Relaxed structures from a DFT study of the aqueous cleavage of the Si-N bond of Si(NH2)3-NHSiH3 (a cluster model of silicon nitride) by H2PO4⁻; 3 further explicit waters

They can include metastable forms and fragments. Learned potentials proposed many of the starting structures.

The reactants' complex (18 H, 4 N, 7 O, 1 P and 2 Si atoms, charge -1, singlet), relaxed in B3LYP-D4 in a continuum of water:
32
pbc="F F F"
N -2.106 -0.416 -0.69
Si -0.699 -1.413 -0.873
N -1.184 -3.02 -1.217
N 0.264 -0.521 -2.026
N 0.279 -1.542 0.54
Si 0.229 -2.784 1.748
O 0.719 1.975 -1.127
P 1.606 2.208 0.18
O 3.006 1.69 -0.005
O 0.941 1.277 1.309
O 1.432 3.663 0.534
O -1.67 1.544 1.352
O 3.204 -1.059 -0.31
O -1.26 4.176 0.485
H -2.356 0.176 -1.483
H -2.952 -0.87 -0.344
H -1.957 -3.185 -1.859
H -0.493 -3.764 -1.296
H 1.188 -0.919 -2.21
H -0.182 -0.343 -2.928
H 0.609 -0.635 0.893
H -1.119 -2.979 2.348
H 1.167 -2.394 2.83
H 0.656 -4.089 1.185
H 0.599 1.011 -1.44
H -0.057 1.405 1.404
H -1.864 0.916 0.607
H -1.7 2.454 0.975
H 3.141 -0.078 -0.206
H 2.309 -1.375 -0.085
H -1.477 4.811 1.184
H -0.273 4.078 0.523

The products' complex (18 H, 4 N, 7 O, 1 P and 2 Si atoms, charge -1, singlet), relaxed in B3LYP-D4 in a continuum of water:
32
pbc="F F F"
N -1.47 1.338 -1.889
Si -1.56 0.211 -0.579
N -1.252 -1.323 -1.281
N -2.951 0.076 0.4
N 1.409 -1.836 2.334
Si -0.116 -2.467 2.909
O 1.977 0.69 -0.325
P 1.052 1.325 0.687
O 0.979 2.824 0.69
O 1.428 0.848 2.156
O -0.417 0.72 0.505
O 1.536 -1.982 -0.721
O 1.314 3.943 -1.822
O 1.199 1.274 -2.914
H 2.229 -2.1 2.885
H -1.48 2.328 -1.638
H -1.115 -1.389 -2.288
H -1.762 -2.134 -0.935
H -3.133 0.767 1.125
H -3.821 -0.268 0
H 1.196 3.604 -0.904
H -0.408 -1.855 4.228
H -0.131 -3.946 3.069
H -1.152 -2.084 1.927
H 1.609 1.015 -2.055
H -2.133 1.193 -2.652
H 0.572 -1.877 -0.889
H 1.818 -1.045 -0.592
H 1.598 -2.058 1.345
H 1.315 3.12 -2.354
H 0.236 1.258 -2.686
H 1.434 -0.172 2.261

An intermediate (18 H, 4 N, 7 O, 1 P and 2 Si atoms, charge -1, singlet), relaxed in B3LYP-D4 in a continuum of water:
32
pbc="F F F"
N -0.236 2.882 1.218
Si -0.155 1.384 0.389
N -1.509 0.675 1.633
N 1.09 2.194 -0.91
N 0.976 0.113 0.726
Si 1.22 -0.972 2.038
O 0.215 0.335 -2.815
P -1.166 0.115 -2.184
O -2.317 0.571 -3.055
O -1.225 1.069 -0.865
O -1.33 -1.328 -1.68
O 2.368 -1.038 -1.914
O 0.591 -3.086 -1.12
O -2.34 -1.936 0.685
H 0.337 3.688 0.986
H -0.774 3.035 2.065
H -2.357 1.245 1.569
H -1.8 -0.289 1.383
H 0.78 3.121 -1.215
H 2.053 2.291 -0.577
H 1.622 -0.081 -0.045
H 2.664 -1.3 2.147
H 0.759 -0.348 3.304
H 0.486 -2.264 1.899
H -0.123 -2.416 -1.327
H -1.244 0.677 2.623
H 1.6 -0.526 -2.28
H 1.08 1.592 -1.755
H -1.724 -2.596 1.038
H 0.511 -3.244 -0.167
H 1.931 -1.846 -1.57
H -1.984 -1.715 -0.225

An intermediate (18 H, 4 N, 7 O, 1 P and 2 Si atoms, charge -1, singlet), relaxed in B3LYP-D4 in a continuum of water:
32
pbc="F F F"
N 0.745 -1.832 0.292
Si 0.517 -0.203 0.88
N 1.041 -0.913 2.743
N -1.043 0.25 1.555
N 1.874 0.883 0.982
Si 2.262 2.121 -0.153
O 0.644 -0.141 -3.103
P -0.471 0.136 -2.128
O -1.439 1.231 -2.521
O 0.096 0.462 -0.703
O -1.27 -1.256 -1.963
O 2.669 -1.572 -1.834
O -3.808 1.31 -1.273
O -3.031 -1.022 0.033
H 0.837 -2.601 0.951
H 0.123 -2.119 -0.463
H 0.372 -1.601 3.101
H 1.956 -1.374 2.739
H -1.165 0.251 2.566
H -1.407 1.13 1.19
H 2.457 0.876 1.815
H 1.186 3.127 -0.353
H 3.434 2.849 0.414
H 2.667 1.629 -1.493
H -2.922 1.332 -1.734
H 1.095 -0.167 3.444
H 2.025 -1.051 -2.371
H 2.159 -1.727 -1.003
H -3.45 -0.209 -0.334
H -3.816 2.092 -0.701
H -2.358 -0.664 0.677
H -1.978 -1.227 -1.252

An intermediate (18 H, 4 N, 7 O, 1 P and 2 Si atoms, charge -1, singlet), relaxed in B3LYP-D4 in a continuum of water:
32
pbc="F F F"
N -1.286 -1.246 -1.226
Si -0.888 0.213 -0.351
N -0.232 1.045 -1.98
N -2.013 1.475 -0.078
N -1.367 -0.687 1.366
Si -0.828 0.151 2.869
O 2.309 -0.377 -1.388
P 2.207 0.201 0.025
O 2.716 -0.75 1.103
O 2.792 1.608 0.133
O 0.622 0.376 0.336
O 1.224 3.436 -1.015
O 1.07 -2.784 -1.554
O 0.839 -2.729 1.316
H -1.94 -1.896 -0.795
H -1.544 -1.135 -2.206
H -0.903 1.111 -2.75
H 0.586 0.509 -2.302
H -2.744 1.439 0.625
H -2.188 2.209 -0.758
H -2.359 -0.946 1.41
H -0.833 1.611 2.666
H -1.804 -0.205 3.926
H 0.508 -0.352 3.228
H 0.86 -2.969 0.366
H 0.126 1.995 -1.779
H 0.709 3.84 -0.301
H 1.828 2.78 -0.557
H 0.18 -2.353 -1.494
H 1.655 -1.981 -1.521
H 1.528 -2.014 1.351
H -0.831 -1.576 1.331
